Relaxed surfaces of MnCuO2 (Cmcm)

Miller indices refer to the conventional cell with roughly a = 2.9 Å, b = 5.6 Å, c = 11.4 Å. A slab's termination, or an adsorbate's site, needn't be the most stable one. Unless it was free, the lattice is the bulk crystal's, which may come from another functional.

A (010) slab with CO added as an adsorbate (1 C, 12 Cu, 12 Mn and 25 O atoms), relaxed in r2SCAN+U with the first 16 atoms held:
50
Lattice="5.788 0 0 0 11.3946 0 0 0 21.4612" pbc="T T F"
O 0.004 6.736 5.96
O 2.899 6.733 5.956
O 0.003 10.355 5.95
O 2.898 10.352 5.954
Cu 0 8.546 6.094
Cu 2.902 8.543 6.096
Mn 1.452 5.77 6.712
Mn 4.345 5.769 6.712
Mn 1.452 11.32 6.703
Mn 4.346 11.322 6.703
O 0.007 1.024 7.407
O 2.901 1.026 7.401
O 0.006 4.674 7.42
O 2.899 4.672 7.413
Cu 0.007 2.848 7.508
Cu 2.901 2.849 7.508
O 1.46 6.722 8.713
O 4.35 6.722 8.713
Cu 1.458 8.547 8.731
Cu 4.341 8.547 8.729
O 1.46 10.373 8.707
O 4.35 10.373 8.707
Mn 2.913 0.003 9.478
Mn 0.02 5.707 9.49
Mn 2.914 5.697 9.485
Mn 0.019 11.388 9.483
Cu 1.448 2.851 10.1
Cu 4.409 2.851 10.107
O 1.471 1.032 10.235
O 4.372 1.031 10.237
O 1.472 4.668 10.242
O 4.374 4.67 10.244
Cu 0.034 8.548 11.479
Cu 2.925 8.548 11.468
O 0.036 6.713 11.575
O 2.929 6.712 11.566
O 0.034 10.383 11.57
O 2.926 10.384 11.561
Mn 1.492 0.114 12.252
Mn 4.366 0.103 12.254
Mn 1.495 5.588 12.259
Mn 4.369 5.598 12.26
O 2.932 1.12 12.942
O 0.033 1.05 13.032
Cu 0.015 2.851 12.969
O 2.935 4.584 12.95
O 0.036 4.651 13.038
Cu 3.227 2.85 13.805
C 3.757 2.848 15.524
O 4.161 2.849 16.588

A (010) slab with CO added as an adsorbate (1 C, 12 Cu, 12 Mn and 25 O atoms), relaxed in r2SCAN+U with the first 16 atoms held:
50
Lattice="5.788 0 0 0 11.3946 0 0 0 21.4612" pbc="T T F"
O 0.004 6.736 5.96
O 2.899 6.733 5.956
O 0.003 10.355 5.95
O 2.898 10.352 5.954
Cu 0 8.546 6.094
Cu 2.902 8.543 6.096
Mn 1.452 5.77 6.712
Mn 4.345 5.769 6.712
Mn 1.452 11.32 6.703
Mn 4.346 11.322 6.703
O 0.007 1.024 7.407
O 2.901 1.026 7.401
O 0.006 4.674 7.42
O 2.899 4.672 7.413
Cu 0.007 2.848 7.508
Cu 2.901 2.849 7.508
O 1.46 6.722 8.708
O 4.353 6.722 8.708
Cu 1.454 8.551 8.732
Cu 4.348 8.551 8.73
O 1.46 10.379 8.707
O 4.354 10.379 8.707
Mn 0.022 0.009 9.48
Mn 2.916 0.009 9.479
Mn 0.023 5.704 9.488
Mn 2.916 5.704 9.489
Cu 1.484 2.86 10.121
Cu 4.378 2.86 10.107
O 1.478 1.042 10.244
O 4.372 1.042 10.24
O 1.479 4.676 10.26
O 4.372 4.677 10.255
Cu 0.041 8.562 11.432
Cu 2.924 8.561 11.432
O 0.045 6.736 11.53
O 2.923 6.735 11.53
O 0.045 10.387 11.534
O 2.923 10.387 11.532
Mn 4.38 0.078 12.249
Mn 1.487 0.087 12.262
Mn 1.487 5.649 12.271
Mn 4.382 5.657 12.257
O 0.027 1.031 13.02
O 2.951 1.03 13.02
O 0.027 4.713 13.04
O 2.952 4.714 13.037
Cu 0.142 2.871 13.247
Cu 2.821 2.87 13.262
C 1.483 2.859 14.783
O 1.444 2.848 15.928

A (010) slab with CO added as an adsorbate (1 C, 12 Cu, 12 Mn and 25 O atoms), relaxed in r2SCAN+U with the first 16 atoms held:
50
Lattice="5.788 0 0 0 11.3946 0 0 0 21.4612" pbc="T T F"
O 0.004 6.736 5.96
O 2.899 6.733 5.956
O 0.003 10.355 5.95
O 2.898 10.352 5.954
Cu 0 8.546 6.094
Cu 2.902 8.543 6.096
Mn 1.452 5.77 6.712
Mn 4.345 5.769 6.712
Mn 1.452 11.32 6.703
Mn 4.346 11.322 6.703
O 0.007 1.024 7.407
O 2.901 1.026 7.401
O 0.006 4.674 7.42
O 2.899 4.672 7.413
Cu 0.007 2.848 7.508
Cu 2.901 2.849 7.508
O 1.461 6.722 8.713
O 4.351 6.722 8.713
Cu 1.459 8.547 8.729
Cu 4.342 8.547 8.728
O 1.461 10.372 8.706
O 4.351 10.372 8.706
Mn 2.914 0.003 9.477
Mn 0.021 5.707 9.49
Mn 2.915 5.697 9.485
Mn 0.02 11.387 9.482
Cu 1.45 2.85 10.099
Cu 4.409 2.85 10.107
O 1.472 1.032 10.234
O 4.373 1.031 10.236
O 1.473 4.668 10.241
O 4.375 4.669 10.243
Cu 0.036 8.547 11.478
Cu 2.927 8.547 11.466
O 0.038 6.712 11.575
O 2.931 6.712 11.564
O 0.035 10.383 11.569
O 2.928 10.383 11.558
Mn 1.493 0.111 12.252
Mn 4.367 0.102 12.254
Mn 1.496 5.589 12.259
Mn 4.371 5.598 12.26
O 2.933 1.115 12.944
O 0.036 1.049 13.033
Cu 0.02 2.85 12.968
O 2.936 4.586 12.95
O 0.04 4.65 13.038
Cu 3.25 2.848 13.79
C 3.853 2.847 15.483
O 4.297 2.847 16.53

A (010) slab with CO added as an adsorbate (1 C, 12 Cu, 12 Mn and 25 O atoms), relaxed in r2SCAN+U with the first 16 atoms held:
50
Lattice="5.788 0 0 0 11.3946 0 0 0 21.4612" pbc="T T F"
O 0.004 6.736 5.96
O 2.899 6.733 5.956
O 0.003 10.355 5.95
O 2.898 10.352 5.954
Cu 0 8.546 6.094
Cu 2.902 8.543 6.096
Mn 1.452 5.77 6.712
Mn 4.345 5.769 6.712
Mn 1.452 11.32 6.703
Mn 4.346 11.322 6.703
O 0.007 1.024 7.407
O 2.901 1.026 7.401
O 0.006 4.674 7.42
O 2.899 4.672 7.413
Cu 0.007 2.848 7.508
Cu 2.901 2.849 7.508
Cu 1.486 8.547 8.619
Cu 4.315 8.547 8.62
O 1.463 6.725 8.702
O 4.348 6.724 8.702
O 1.463 10.371 8.696
O 4.349 10.37 8.696
Mn 2.913 -0.001 9.473
Mn 0.019 5.73 9.5
Mn 2.913 5.701 9.479
Mn 0.019 11.365 9.493
Cu 1.473 2.85 10.244
Cu 4.379 2.85 10.243
O 1.471 1.013 10.255
O 4.371 1.013 10.255
O 1.471 4.686 10.26
O 4.371 4.686 10.26
O 2.93 6.739 11.566
O 0.036 6.762 11.571
Cu 2.93 8.547 11.562
O 0.035 10.329 11.57
O 2.929 10.355 11.561
Mn 1.475 0.062 12.25
Mn 4.386 0.063 12.248
Mn 1.477 5.635 12.252
Mn 4.387 5.635 12.251
Cu 0.03 8.548 12.424
Cu 2.933 2.849 12.844
Cu 0.039 2.849 12.857
O 0.039 1.037 13.001
O 2.933 1.038 12.984
O 0.039 4.661 13.005
O 2.933 4.659 12.986
C 0.022 8.524 14.232
O 0.009 8.494 15.369

A (010) slab with H2O added as an adsorbate (12 Cu, 2 H, 12 Mn and 25 O atoms), relaxed in r2SCAN+U with the first 16 atoms held:
51
Lattice="5.788 0 0 0 11.3946 0 0 0 21.4612" pbc="T T F"
O 0.004 6.736 5.96
O 2.899 6.733 5.956
O 0.003 10.355 5.95
O 2.898 10.352 5.954
Cu 0 8.546 6.094
Cu 2.902 8.543 6.096
Mn 1.452 5.77 6.712
Mn 4.345 5.769 6.712
Mn 1.452 11.32 6.703
Mn 4.346 11.322 6.703
O 0.007 1.024 7.407
O 2.901 1.026 7.401
O 0.006 4.674 7.42
O 2.899 4.672 7.413
Cu 0.007 2.848 7.508
Cu 2.901 2.849 7.508
O 1.459 6.711 8.719
O 4.352 6.71 8.718
Cu 1.452 8.539 8.739
Cu 4.349 8.537 8.731
O 1.46 10.368 8.7
O 4.353 10.365 8.697
Mn 0.02 5.682 9.484
Mn 2.915 5.683 9.485
Mn 0.017 11.386 9.476
Mn 2.918 11.381 9.484
Cu 1.482 2.831 10.228
Cu 4.375 2.825 10.23
O 1.475 1.006 10.262
O 4.369 1.001 10.261
O 1.477 4.657 10.251
O 4.37 4.654 10.251
Cu 0.043 8.509 11.442
Cu 2.913 8.512 11.444
O 0.04 10.333 11.526
O 2.918 10.338 11.518
O 0.035 6.686 11.568
O 2.928 6.688 11.569
Mn 1.479 0.037 12.232
Mn 1.485 5.583 12.258
Mn 4.379 5.584 12.258
Mn 4.379 11.372 12.302
Cu 0.043 2.795 12.86
Cu 2.922 2.798 12.87
O 0.047 0.984 13.029
O 2.916 0.986 13.046
O 0.039 4.606 13
O 2.933 4.608 13.001
O 4.099 10.395 14.516
H 3.549 11.19 14.619
H 4.906 10.602 15.001

A (010) slab with H2O added as an adsorbate (12 Cu, 2 H, 12 Mn and 25 O atoms), relaxed in r2SCAN+U with the first 16 atoms held:
51
Lattice="5.788 0 0 0 11.3946 0 0 0 21.4612" pbc="T T F"
O 0.004 6.736 5.96
O 2.899 6.733 5.956
O 0.003 10.355 5.95
O 2.898 10.352 5.954
Cu 0 8.546 6.094
Cu 2.902 8.543 6.096
Mn 1.452 5.77 6.712
Mn 4.345 5.769 6.712
Mn 1.452 11.32 6.703
Mn 4.346 11.322 6.703
O 0.007 1.024 7.407
O 2.901 1.026 7.401
O 0.006 4.674 7.42
O 2.899 4.672 7.413
Cu 0.007 2.848 7.508
Cu 2.901 2.849 7.508
O 1.453 6.711 8.719
O 4.35 6.708 8.719
Cu 1.454 8.544 8.734
Cu 4.35 8.538 8.728
O 1.469 10.377 8.694
O 4.359 10.369 8.693
Mn 0.022 0.001 9.473
Mn 0.015 5.672 9.481
Mn 2.911 5.68 9.483
Mn 2.932 11.382 9.495
Cu 1.48 2.833 10.23
Cu 4.382 2.808 10.247
O 4.361 4.64 10.249
O 1.491 1.012 10.273
O 4.373 0.983 10.312
O 1.475 4.655 10.255
Cu 0.083 8.483 11.371
Cu 2.898 8.515 11.444
O 0.1 10.297 11.405
O 0.022 6.674 11.54
O 2.914 6.692 11.546
O 2.927 10.34 11.528
Mn 1.442 11.392 12.192
Mn 1.466 5.602 12.259
Mn 4.366 5.602 12.258
Mn 4.422 11.225 12.377
Cu 0.004 2.773 12.807
O 0.022 0.947 12.97
Cu 2.836 2.92 12.976
O 0.02 4.592 12.973
O 2.765 1.101 13.098
O 2.916 4.705 13.077
H 3.052 0.591 13.924
O 3.859 10.583 14.156
H 4.516 10.647 14.854

A (010) slab with H2O added as an adsorbate (12 Cu, 2 H, 12 Mn and 25 O atoms), relaxed in r2SCAN+U with the first 16 atoms held:
51
Lattice="5.788 0 0 0 11.3946 0 0 0 21.4612" pbc="T T F"
O 0.004 6.736 5.96
O 2.899 6.733 5.956
O 0.003 10.355 5.95
O 2.898 10.352 5.954
Cu 0 8.546 6.094
Cu 2.902 8.543 6.096
Mn 1.452 5.77 6.712
Mn 4.345 5.769 6.712
Mn 1.452 11.32 6.703
Mn 4.346 11.322 6.703
O 0.007 1.024 7.407
O 2.901 1.026 7.401
O 0.006 4.674 7.42
O 2.899 4.672 7.413
Cu 0.007 2.848 7.508
Cu 2.901 2.849 7.508
O 1.46 6.719 8.713
O 4.353 6.718 8.713
Cu 1.455 8.548 8.735
Cu 4.348 8.546 8.729
O 1.461 10.376 8.706
O 4.355 10.373 8.702
Mn 0.019 0.003 9.476
Mn 0.021 5.695 9.483
Mn 2.916 5.695 9.484
Mn 2.92 11.393 9.484
Cu 1.483 2.848 10.231
Cu 4.377 2.842 10.228
O 1.478 1.022 10.256
O 4.371 1.018 10.254
O 1.478 4.674 10.256
O 4.371 4.67 10.256
Cu 0.046 8.535 11.444
Cu 2.916 8.537 11.445
O 0.042 10.358 11.534
O 2.922 10.362 11.53
O 0.037 6.712 11.559
O 2.93 6.713 11.559
Mn 1.483 0.067 12.23
Mn 4.383 0.006 12.305
Mn 1.487 5.614 12.257
Mn 4.38 5.615 12.257
Cu 0.046 2.832 12.857
Cu 2.925 2.834 12.865
O 0.052 1.022 13.02
O 2.919 1.023 13.038
O 0.041 4.642 13.005
O 2.935 4.643 13.006
O 4.163 10.516 14.559
H 3.572 11.284 14.629
H 4.982 10.814 14.971

A (010) slab (12 Cu, 12 Mn and 24 O atoms), relaxed in r2SCAN+U with the first 16 atoms held:
48
Lattice="5.788 0 0 0 11.3946 0 0 0 21.4612" pbc="T T F"
O 0.004 6.736 5.96
O 2.899 6.733 5.956
O 0.003 10.355 5.95
O 2.898 10.352 5.954
Cu 0 8.546 6.094
Cu 2.902 8.543 6.096
Mn 1.452 5.77 6.712
Mn 4.345 5.769 6.712
Mn 1.452 11.32 6.703
Mn 4.346 11.322 6.703
O 0.007 1.024 7.407
O 2.901 1.026 7.401
O 0.006 4.674 7.42
O 2.899 4.672 7.413
Cu 0.007 2.848 7.508
Cu 2.901 2.849 7.508
O 1.462 6.718 8.714
O 4.355 6.718 8.714
Cu 1.455 8.546 8.732
Cu 4.348 8.545 8.73
O 1.459 10.373 8.704
O 4.353 10.373 8.704
Mn 0.02 -0.001 9.479
Mn 0.024 5.696 9.486
Mn 2.918 5.696 9.487
Mn 2.914 11.393 9.479
Cu 1.485 2.846 10.242
Cu 4.378 2.847 10.241
O 1.476 1.019 10.254
O 4.37 1.019 10.254
O 1.48 4.674 10.259
O 4.374 4.674 10.259
Cu 0.037 8.541 11.449
Cu 2.929 8.541 11.448
O 0.034 10.365 11.547
O 2.928 10.364 11.547
O 0.04 6.718 11.558
O 2.934 6.718 11.557
Mn 1.483 0.066 12.253
Mn 4.377 0.066 12.253
Mn 1.49 5.621 12.26
Mn 4.384 5.621 12.26
Cu 0.042 2.843 12.867
Cu 2.936 2.842 12.867
O 0.039 1.033 13.004
O 2.933 1.032 13.005
O 0.044 4.652 13.009
O 2.939 4.652 13.009
